Relaxed structures: bilayer NbSeS

The layers stand free in vacuum.

One layer alone (1 Nb, 1 S and 1 Se atoms), relaxed in r2SCAN+rVV10:
3
Lattice="3.4025 0 0 -1.7012 2.9466 0 0 0 25.92" pbc="T T F"
S 0 1.964 14.388
Nb 0 0 15.885
Se 0 1.964 17.599
